Relaxed structures: MgCl2 on ZrSe3

In the stack, the two sheets are strained by up to about 3% to share a cell.

The stack (Cl22Mg11Se36Zr12), relaxed in r2SCAN+rVV10:
81
Lattice="9.4378 0 0 -0.496 13.1434 0 0 0 26.495" pbc="T T F"
Se 3.432 0.107 7.008
Se 2.049 2.006 7.027
Se 6.494 2.296 7.007
Se 5.112 4.196 7.027
Se 0.122 4.488 7.006
Se 8.175 6.387 7.029
Se 3.184 6.679 7.008
Se 1.801 8.578 7.027
Se 6.246 8.868 7.007
Se 4.864 10.768 7.027
Se -0.126 11.06 7.006
Se 7.927 12.959 7.028
Zr 7.341 4.334 8.65
Zr 0.966 6.525 8.65
Zr 7.093 10.906 8.65
Zr 0.717 13.097 8.65
Zr 4.276 2.145 8.651
Zr 4.028 8.717 8.651
Se 8.997 2.144 9.605
Se 2.622 4.336 9.605
Se 5.685 6.527 9.604
Se 8.749 8.716 9.605
Se 2.373 10.905 9.605
Se 5.437 13.096 9.605
Se 2.747 1.045 10.633
Se 5.813 3.237 10.633
Se 8.875 5.427 10.634
Se 2.499 7.617 10.634
Se 5.564 9.808 10.634
Se 8.626 11.998 10.634
Zr 7.468 1.042 11.588
Zr 1.094 3.237 11.588
Zr 4.157 5.432 11.587
Zr 7.221 7.619 11.588
Zr 0.846 9.803 11.59
Zr 3.908 11.993 11.587
Se 5.239 0.895 13.207
Se 0.26 1.184 13.214
Se 8.31 3.081 13.233
Se 3.331 3.372 13.187
Se 1.944 5.269 13.244
Se 6.387 5.57 13.206
Se 5.008 7.473 13.23
Se 0.009 7.753 13.221
Se 8.067 9.656 13.237
Se 3.07 9.942 13.216
Se 1.684 11.84 13.225
Se 6.131 12.142 13.227
Cl 6.434 4.538 16.749
Cl 0.382 5.74 16.729
Cl 3.771 6.933 16.743
Cl 7.159 8.127 16.734
Cl 1.112 9.334 16.725
Cl 4.504 10.527 16.74
Cl 7.901 11.724 16.738
Cl 5.724 0.971 16.756
Cl 9.11 2.156 16.757
Cl 3.046 3.357 16.766
Cl 1.847 12.925 16.75
Mg 0.339 0.169 18.139
Mg 3.701 1.384 18.142
Mg 7.093 2.554 18.125
Mg 1.017 3.766 18.124
Mg 4.415 4.954 18.141
Mg 7.808 6.129 18.104
Mg 1.736 7.341 18.103
Mg 5.134 8.528 18.131
Mg 8.527 9.718 18.108
Mg 2.476 10.927 18.12
Mg 5.882 12.125 18.111
Cl 7.734 0.565 19.501
Cl 1.677 1.768 19.512
Cl 5.069 2.962 19.51
Cl 8.447 4.156 19.504
Cl 2.389 5.356 19.502
Cl 5.791 6.544 19.498
Cl -0.267 7.733 19.49
Cl 3.113 8.931 19.494
Cl 6.511 10.125 19.492
Cl 0.458 11.315 19.498
Cl 3.849 12.517 19.496
